Relaxed structures from a DFT study of the 180° domain wall on (11-20) in wurtzite AlN

They can include metastable forms and reference structures, such as a clean host or a free molecule. Learned potentials proposed many of the starting structures, and made any amorphous part.

The unit cell (AlN), relaxed in r2SCAN+rVV10:
{"group": "P6_3mc", "cell": {"a": 3.073, "c": 5.0}, "sites": [["Al", "2b", "1/3", "2/3", 0.0605], ["N", "2b", "1/3", "2/3", 0.4395]]}

The unit cell (AlN), relaxed in LDA:
{"group": "P6_3mc", "cell": {"a": 3.058, "c": 4.973}, "sites": [["Al", "2b", "1/3", "2/3", 0.0605], ["N", "2b", "1/3", "2/3", 0.4395]]}

The unit cell (AlN), relaxed in HSE06:
{"group": "P6_3mc", "cell": {"a": 3.073, "c": 4.996}, "sites": [["Al", "2b", "1/3", "2/3", 0.0604], ["N", "2b", "1/3", "2/3", 0.4396]]}

The unit cell (AlN), relaxed in r2SCAN:
{"group": "P6_3mc", "cell": {"a": 3.076, "c": 5.006}, "sites": [["Al", "2b", "1/3", "2/3", 0.0605], ["N", "2b", "1/3", "2/3", 0.4395]]}

The unit cell (AlN), relaxed in PBEsol:
{"group": "P6_3mc", "cell": {"a": 3.082, "c": 5.012}, "sites": [["Al", "2b", "1/3", "2/3", 0.0605], ["N", "2b", "1/3", "2/3", 0.4395]]}
